Relaxed point defects in MgBeTe2 (I-42d)

Each is one defect in a periodic cell, named by the atoms that it adds and removes. Nearby atoms may have rearranged, and its site needn't be the most stable one. Unless it was free, the lattice is the bulk crystal's, which may come from another functional.

One interstitial Be atom (Be13Mg12Te24, charge -2), loosely relaxed in r2SCAN+rVV10:
49
Lattice="3.0645 -9.1936 -5.8421 3.0645 9.1936 -5.8421 9.1936 -3.0645 5.8421" pbc="T T T"
Mg 6.104 -3.386 -9.012
Be 9.127 -0.035 -8.79
Mg 6.087 3.064 -8.761
Te 7.589 -1.364 -7.417
Te 4.538 1.357 -7.208
Te 4.671 -4.835 -7.035
Mg 9.248 -3.079 -6.003
Be 6.146 -0.004 -5.939
Be 12.231 -0.02 -5.857
Be 6.243 -6.108 -5.754
Mg 9.138 3.097 -5.838
Mg 3.028 3.303 -5.552
Te 5.167 4.7 -4.572
Te 4.855 -7.656 -4.385
Te 7.503 -4.539 -4.368
Te 11.007 -1.585 -4.403
Te 4.885 -1.505 -4.42
Te 7.429 1.485 -4.403
Te 13.536 -4.605 -4.341
Be 6.186 -3.031 -3.021
Mg 3.062 0.026 -3.003
Be 6.255 3.208 -3.028
Be 12.316 -3.062 -2.881
Mg 9.291 0.015 -2.934
Be 12.212 3.06 -2.88
Mg 9.092 -6.093 -2.779
Te 4.521 1.956 -1.673
Te 10.721 -10.323 -1.554
Te 4.661 -4.285 -1.588
Te 7.731 4.404 -1.57
Te 7.669 -1.757 -1.512
Te 1.539 -1.746 -1.501
Te 7.57 -7.955 -1.424
Te 10.728 -4.319 -1.431
Te 10.721 1.79 -1.418
Mg 5.985 0.085 -0.29
Be 3.22 -2.942 -0.129
Mg 12.191 -12.223 -0.047
Be 9.122 -3.066 -0.027
Mg 12.225 -6.114 0.051
Be 9.955 2.076 1.101
Te 7.445 1.808 1.168
Te 4.379 -1.387 1.35
Te 10.404 -7.647 1.474
Te 7.884 -4.585 1.455
Te 10.41 -1.603 1.458
Be 10.763 0.668 2.352
Be 8.768 0.417 2.526
Mg 6.086 -2.961 2.877

One interstitial Be atom (Be13Mg12Te24, charge -4), loosely relaxed in r2SCAN+rVV10:
49
Lattice="3.0645 -9.1936 -5.8421 3.0645 9.1936 -5.8421 9.1936 -3.0645 5.8421" pbc="T T T"
Mg 6.136 0.004 -11.578
Mg 6.119 3.127 -8.654
Be 9.205 -0.09 -8.622
Mg 6.212 -3.229 -8.531
Te 4.604 1.215 -7.306
Te 7.778 -1.451 -7.171
Te 4.647 -4.979 -7.095
Be 7.958 -6.214 -6.08
Mg 8.96 -3.816 -5.864
Be 12.246 -0.081 -5.888
Be 6.265 -0.034 -5.891
Mg 3.198 3.015 -5.753
Be 6.029 6.199 -5.706
Be 6.058 -6.001 -5.298
Te 7.69 1.532 -4.729
Te 10.939 -1.685 -4.519
Te 4.746 -1.495 -4.49
Te 13.672 -4.684 -4.269
Te 4.907 4.609 -4.271
Te 4.779 -7.73 -4.138
Te 7.014 -4.312 -3.873
Mg 9.038 -6.176 -3.69
Mg 9.172 -0.054 -3.064
Be 12.239 -3.093 -2.985
Mg 3.048 -0.007 -2.918
Be 5.903 -2.666 -2.655
Te 5.175 1.441 -2.172
Be 5.73 3.796 -2.006
Te 7.875 -7.947 -1.653
Te 10.613 -4.379 -1.675
Te 8.097 4.327 -1.601
Te 10.807 -10.518 -1.478
Te 10.863 1.664 -1.507
Te 1.482 -1.769 -1.444
Te 4.48 -4.18 -1.322
Te 7.59 -1.531 -1.252
Mg 6.301 -6.109 -0.338
Mg 12.189 -6.112 -0.182
Be 9.224 -3.036 -0.155
Be 9.411 3.005 -0.007
Mg 5.947 0.601 0.278
Te 8.023 -4.622 1.308
Te 10.498 -7.694 1.411
Te 10.521 -1.587 1.432
Te 4.331 -1.438 1.447
Te 8.266 1.498 1.558
Mg 6.254 -3.014 2.718
Be 9.218 -6.168 2.861
Be 9.391 -0.057 2.996

One interstitial Be atom (Be13Mg12Te24, charge -3, atomic moments summing to 0.3 μB), loosely relaxed in r2SCAN+rVV10:
49
Lattice="3.0645 -9.1936 -5.8421 3.0645 9.1936 -5.8421 9.1936 -3.0645 5.8421" pbc="T T T"
Mg 6.042 -3.374 -9
Be 9.129 -0.069 -8.763
Te 7.587 -1.39 -7.4
Te 4.542 1.417 -7.211
Te 4.947 -4.912 -6.938
Be 6.104 -0.029 -5.954
Mg 9.192 -3.136 -5.939
Be 12.195 -0.03 -5.832
Be 6.44 -6.229 -5.677
Te 5.076 4.665 -4.566
Te 4.85 -1.641 -4.543
Te 4.881 -7.702 -4.383
Te 10.965 -1.579 -4.398
Te 7.415 1.48 -4.437
Te 13.516 -4.551 -4.325
Te 7.633 -4.692 -4.209
Be 6.193 -3.098 -3.07
Mg 3.114 -0.044 -3.111
Mg 3.039 -6.134 -2.967
Be 6.236 3.181 -3.044
Be 11.585 -8.148 -2.914
Be 12.314 -2.988 -2.865
Mg 9.285 0.054 -2.936
Mg 9.45 -6.292 -2.664
Te 4.574 1.843 -1.693
Te 4.639 -4.304 -1.587
Te 7.675 -1.782 -1.565
Te 7.694 4.476 -1.641
Te 10.719 -10.236 -1.543
Te 1.549 -1.737 -1.531
Te 10.715 1.873 -1.503
Te 7.577 -7.963 -1.435
Te 10.75 -4.197 -1.397
Mg 12.15 -6.318 -0.324
Mg 6.011 -0.022 -0.289
Be 3.164 -2.98 -0.13
Mg 6.087 -6.102 -0.016
Be 9.137 -2.995 -0.012
Mg 12.048 0.321 0.303
Te 7.457 1.872 0.908
Be 9.856 2.144 1.302
Te 10.433 -7.649 1.426
Te 7.895 -4.561 1.422
Te 4.356 -1.436 1.352
Te 10.428 -1.581 1.503
Be 10.55 0.673 2.507
Be 9.186 -6.134 2.891
Mg 6.144 -2.911 2.877
Mg 9.122 -3.001 5.749

One interstitial Be atom (Be13Mg12Te24, charge -1, atomic moments summing to 0.4 μB), relaxed in r2SCAN+rVV10:
49
Lattice="3.0645 -9.1936 -5.8421 3.0645 9.1936 -5.8421 9.1936 -3.0645 5.8421" pbc="T T T"
Mg 6.076 -3.244 -9.017
Be 9.159 -0.02 -8.775
Mg 6.092 3.085 -8.753
Te 7.576 -1.322 -7.417
Te 4.513 1.343 -7.262
Te 4.535 -4.894 -7.194
Mg 9.212 -3.067 -6.02
Be 6.116 0.012 -5.941
Be 6.167 -6.126 -5.814
Be 12.21 -0.002 -5.83
Mg 3.097 9.166 -5.812
Mg 3.063 3.298 -5.733
Te 4.839 -1.513 -4.463
Te 5.089 4.692 -4.51
Te 4.866 -7.633 -4.369
Te 7.419 -4.522 -4.436
Te 13.513 -4.518 -4.357
Te 10.922 -1.526 -4.411
Te 7.385 1.533 -4.444
Mg 9.122 -6.097 -2.958
Be 6.136 -3.015 -3.011
Mg 3.105 0.027 -2.953
Mg 9.186 0.048 -2.96
Be 6.2 3.179 -2.988
Be 12.217 -3.003 -2.912
Mg 9.075 6.083 -2.917
Te 10.758 1.822 -1.56
Te 4.569 1.904 -1.564
Te 7.638 -7.932 -1.469
Te 4.655 -4.292 -1.547
Te 10.638 -4.252 -1.485
Te 1.571 -1.764 -1.503
Te 7.593 -1.692 -1.499
Te 7.669 4.286 -1.459
Te 10.644 -10.549 -1.393
Mg 12.168 -6.046 -0.056
Be 3.21 -2.966 -0.083
Be 9.067 -2.994 -0.06
Mg 6.124 -6.111 -0.019
Mg 6.098 0.173 -0.046
Be 10.154 2.321 0.79
Te 10.453 -7.636 1.422
Te 7.901 -4.545 1.438
Te 4.392 -1.425 1.412
Te 10.416 -1.555 1.5
Te 7.874 1.571 1.508
Be 10.774 0.787 2.117
Be 9.214 -6.088 2.878
Be 8.914 -0.026 2.991

One interstitial Be atom (Be25Mg24Te48, charge +2), loosely relaxed in r2SCAN+rVV10:
97
Lattice="-9.1936 -9.1936 -5.8421 9.1936 -9.1936 -5.8421 6.1291 -6.1291 11.6842" pbc="T T T"
Te 1.795 -16.807 -10.249
Mg -0.025 -15.308 -8.765
Te 1.589 -19.601 -7.293
Te -4.578 -13.51 -7.293
Te 1.527 -13.506 -7.324
Be -0.014 -12.259 -5.852
Be -0.001 -18.378 -5.845
Mg -3.05 -15.323 -5.845
Mg 2.925 -15.31 -5.819
Be -6.097 -12.248 -5.842
Be 6.12 -12.188 -5.815
Te 4.87 -19.914 -4.391
Te -1.259 -13.789 -4.385
Te 4.868 -13.83 -4.368
Te -4.835 -10.683 -4.384
Te 1.264 -10.714 -4.42
Te 7.425 -10.729 -4.376
Te -1.233 -7.68 -4.43
Te 4.891 -7.661 -4.389
Te 1.252 -16.88 -4.347
Mg -3.064 -6.126 -3.143
Be -6.197 -9.192 -3.024
Mg 3.077 -18.396 -2.908
Be -0.015 -15.322 -2.916
Mg -3.058 -12.263 -2.93
Mg 2.966 -12.197 -2.862
Mg 9.234 -12.227 -2.895
Be 0.012 -9.192 -2.938
Be 6.146 -9.187 -2.931
Mg 3.118 -6.13 -2.916
Be 6.145 -15.319 -2.789
Te 4.61 -22.697 -1.47
Te -1.532 -16.596 -1.461
Te 1.538 -14.08 -1.462
Te -1.515 -10.457 -1.475
Te 4.632 -10.483 -1.486
Te 1.565 -7.948 -1.491
Te 7.67 -7.928 -1.466
Te 4.605 -16.602 -1.435
Te 7.694 -14.034 -1.443
Te -4.509 -7.805 -1.393
Te -1.618 -4.469 -1.376
Be -3.04 -6.103 -0.101
Mg 6.122 -24.494 -0.019
Be 3.075 -21.443 -0.006
Mg 0.026 -18.385 -0.022
Mg 6.149 -18.387 0.032
Be -3.048 -15.327 -0.009
Be 3.07 -15.323 0.02
Be 9.218 -15.319 0.013
Mg -6.105 -12.268 -0.018
Mg -0.006 -12.285 -0.005
Mg 6.135 -12.261 0.027
Be -3.033 -9.269 0.005
Be 3.099 -9.204 -0.023
Mg 0.171 -6.139 0.019
Te 1.824 -10.745 1.41
Te 7.952 -10.731 1.446
Te 4.344 -7.671 1.442
Te 4.329 -19.913 1.453
Te 1.8 -16.856 1.461
Te 7.951 -16.84 1.463
Te -1.802 -13.801 1.458
Te 4.339 -13.802 1.463
Te 10.488 -13.785 1.452
Te -1.789 -7.617 1.453
Te 1.846 -4.555 1.49
Be 3.071 -18.382 2.915
Be 9.201 -18.371 2.918
Mg 0.001 -15.328 2.914
Mg 6.144 -15.321 2.923
Mg 12.274 -15.307 2.932
Be -3.054 -12.259 2.902
Be 3.075 -12.266 2.904
Be 9.217 -12.254 2.908
Mg 6.149 -9.198 2.898
Be 3.106 -6.132 2.909
Mg 0.12 -9.25 2.953
Te -1.539 -10.961 4.345
Te 4.606 -17.125 4.365
Te 10.738 -17.122 4.385
Te 1.53 -13.513 4.36
Te 7.687 -13.519 4.359
Te 4.608 -10.995 4.353
Te 10.74 -10.996 4.375
Te 1.547 -7.369 4.361
Te 4.62 -4.871 4.375
Mg 3.079 -15.315 5.785
Mg 9.21 -15.299 5.836
Be 6.143 -12.262 5.792
Be 0.004 -12.233 5.792
Mg 3.083 -9.189 5.792
Te 7.43 -10.764 7.279
Te 1.248 -10.684 7.253
Te 4.858 -7.675 7.299
Be 6.309 -9.104 8.596
Te 7.651 -7.943 10.236

One interstitial Be atom (Be25Mg24Te48), relaxed in r2SCAN+rVV10:
97
Lattice="-9.1936 -9.1936 -5.8421 9.1936 -9.1936 -5.8421 6.1291 -6.1291 11.6842" pbc="T T T"
Te 1.797 -16.825 -10.217
Mg -0.009 -15.299 -8.757
Te 1.403 -19.748 -7.465
Te -4.546 -13.497 -7.349
Te 1.529 -13.506 -7.276
Be 5.952 -11.994 -6.065
Mg -3.062 -15.316 -5.864
Mg 3.082 -15.321 -5.857
Be -5.998 -12.224 -5.848
Be -0.004 -12.213 -5.826
Be 7.37 -13.19 -4.869
Te 7.315 -10.635 -4.468
Te 4.81 -19.951 -4.406
Te 1.261 -16.861 -4.438
Te -1.27 -13.774 -4.403
Te 4.932 -13.747 -4.392
Te -4.803 -10.656 -4.394
Te -1.26 -7.611 -4.358
Te 4.802 -7.591 -4.361
Te 1.245 -10.664 -4.341
Mg 9.128 -12.598 -3.165
Be 0.007 -15.315 -2.961
Mg 3.046 -18.381 -2.947
Be 6.191 -15.349 -2.857
Mg -3.056 -12.238 -2.926
Mg 3.07 -12.196 -2.93
Be -6.181 -9.227 -2.929
Be 6.035 -9.139 -2.92
Mg -3.149 -6.173 -2.937
Be 0 -9.107 -2.838
Mg 2.992 -6.1 -2.839
Te -1.649 -4.251 -1.573
Te -1.502 -16.564 -1.461
Te 4.551 -16.577 -1.474
Te 1.543 -14.031 -1.512
Te 7.644 -7.928 -1.503
Te 4.598 -22.692 -1.437
Te -1.54 -10.441 -1.445
Te 4.557 -10.404 -1.447
Te -4.635 -7.969 -1.447
Te 7.619 -14.071 -1.332
Te 1.402 -7.778 -1.308
Mg 12.191 -12.235 -0.088
Be 9.199 -9.227 -0.084
Be 3.049 -21.42 0.012
Mg 0.006 -18.368 0.013
Mg 6.102 -18.373 -0.049
Be -3.014 -15.29 0.019
Be 3.046 -15.293 -0.012
Be 9.199 -15.323 0.035
Mg 0.009 -12.242 -0.017
Mg 6.102 -12.208 0.026
Be -3.091 -9.223 0.029
Be 3.007 -9.113 0.006
Mg -0.118 -5.809 0.373
Te 7.885 -16.863 1.434
Te 7.943 -10.703 1.446
Te 4.34 -19.895 1.452
Te 1.796 -16.82 1.46
Te -1.765 -13.772 1.483
Te 4.299 -13.758 1.456
Te 10.453 -13.76 1.454
Te 1.792 -10.701 1.452
Te -1.839 -7.712 1.496
Te 4.4 -7.697 1.469
Te 2.117 -4.603 1.477
Be 3.093 -18.35 2.896
Be 9.117 -18.392 2.878
Mg 0.006 -15.317 2.949
Mg 6.125 -15.285 2.887
Mg 12.287 -15.248 2.88
Be -3.079 -12.243 2.91
Be 3.045 -12.227 2.92
Be 9.191 -12.231 2.915
Mg 0.013 -9.174 2.931
Mg 6.173 -9.201 2.947
Be 3.217 -6.155 2.955
Te 10.574 -16.967 4.26
Te 4.619 -17.084 4.368
Te 1.526 -13.494 4.387
Te 7.619 -13.467 4.363
Te -1.543 -10.976 4.364
Te 4.573 -10.955 4.386
Te 10.72 -10.972 4.384
Te 1.557 -7.358 4.374
Te 4.66 -4.844 4.428
Mg -3.024 -15.29 5.821
Mg 3.109 -15.265 5.822
Be -0.021 -12.235 5.833
Be 6.101 -12.205 5.847
Mg 9.119 -15.225 5.87
Mg 3.054 -9.157 5.855
Te 1.242 -10.703 7.297
Te 7.383 -10.691 7.312
Te 4.881 -7.622 7.297
Be 6.151 -9.13 8.755
Te 7.681 -7.94 10.26

One interstitial Be atom (Be25Mg24Te48, charge +1, atomic moments summing to 0.4 μB), loosely relaxed in r2SCAN+rVV10:
97
Lattice="-9.1936 -9.1936 -5.8421 9.1936 -9.1936 -5.8421 6.1291 -6.1291 11.6842" pbc="T T T"
Te 1.799 -16.848 -10.202
Mg 0.011 -15.326 -8.718
Te 1.497 -19.695 -7.33
Te -4.58 -13.527 -7.288
Te 1.557 -13.518 -7.26
Mg 3.049 -15.375 -5.85
Be 6.185 -12.213 -5.871
Mg -3.054 -15.318 -5.816
Be 0.008 -12.256 -5.803
Be -6.074 -12.239 -5.833
Mg -3.045 -9.187 -5.838
Mg 3.062 -9.189 -5.813
Te 4.855 -19.917 -4.38
Te 1.253 -16.872 -4.375
Te -1.261 -13.784 -4.351
Te -4.836 -10.707 -4.369
Te 7.383 -10.695 -4.373
Te -1.252 -7.667 -4.369
Te 4.853 -7.653 -4.358
Te 4.889 -13.815 -4.346
Te 1.272 -10.72 -4.339
Be 7.306 -14.358 -3.934
Mg 9.188 -12.311 -3.03
Mg 3.006 -18.452 -2.934
Be -0.006 -15.33 -2.906
Mg -3.053 -12.241 -2.893
Be -6.148 -9.217 -2.92
Be 0.004 -9.171 -2.878
Be 6.126 -9.161 -2.905
Mg -3.066 -6.133 -2.95
Mg 3.054 -6.128 -2.883
Mg 3.051 -12.226 -2.846
Be 5.936 -15.524 -2.692
Te 4.589 -22.715 -1.453
Te -4.601 -7.928 -1.478
Te -1.545 -4.322 -1.498
Te -1.52 -16.594 -1.44
Te 1.533 -14.067 -1.443
Te 7.605 -14.087 -1.423
Te -1.529 -10.435 -1.414
Te 4.586 -10.416 -1.444
Te 1.494 -7.888 -1.39
Te 7.664 -7.931 -1.437
Te 4.474 -16.719 -1.325
Mg 6.136 -24.5 0.007
Be 9.239 -15.38 0.023
Be -3.045 -15.323 0.023
Mg -0.007 -12.264 0.024
Mg 6.066 -12.206 0.045
Be -3.125 -9.199 -0.021
Be 3.049 -9.161 0.036
Be 9.191 -9.221 -0.008
Mg 6.151 -18.452 0.075
Be 3.001 -15.318 0.08
Mg 0.026 -5.997 0.06
Te 4.327 -19.949 1.502
Te 1.772 -16.865 1.518
Te 7.932 -16.86 1.479
Te -1.793 -13.793 1.487
Te 4.325 -13.803 1.487
Te 10.452 -13.8 1.456
Te 1.804 -10.731 1.47
Te 7.935 -10.748 1.469
Te -1.822 -7.672 1.545
Te 4.362 -7.676 1.49
Te 1.913 -4.59 1.489
Be 3.077 -18.395 2.949
Be 9.206 -18.392 2.943
Mg 6.13 -15.331 2.946
Mg 12.258 -15.325 2.928
Be -3.072 -12.264 2.928
Be 3.064 -12.257 2.949
Be 9.183 -12.286 2.938
Mg 6.151 -9.21 2.95
Be 3.134 -6.133 2.947
Mg -0.017 -15.324 2.972
Mg 0.059 -9.224 2.989
Te 4.614 -17.132 4.405
Te 10.719 -17.115 4.403
Te 1.534 -13.52 4.404
Te 7.657 -13.537 4.4
Te -1.537 -11 4.386
Te 4.6 -10.998 4.402
Te 10.707 -11.022 4.405
Te 1.57 -7.39 4.392
Te 4.629 -4.86 4.413
Mg 3.055 -3.069 5.831
Be -0.001 -12.262 5.858
Be 6.135 -12.259 5.861
Be 12.256 -12.268 5.863
Mg 3.087 -9.2 5.874
Mg 9.197 -9.201 5.865
Te 1.257 -10.721 7.31
Te 7.4 -10.73 7.319
Te 4.876 -7.653 7.318
Be 6.149 -9.182 8.76
Te 7.659 -7.94 10.263
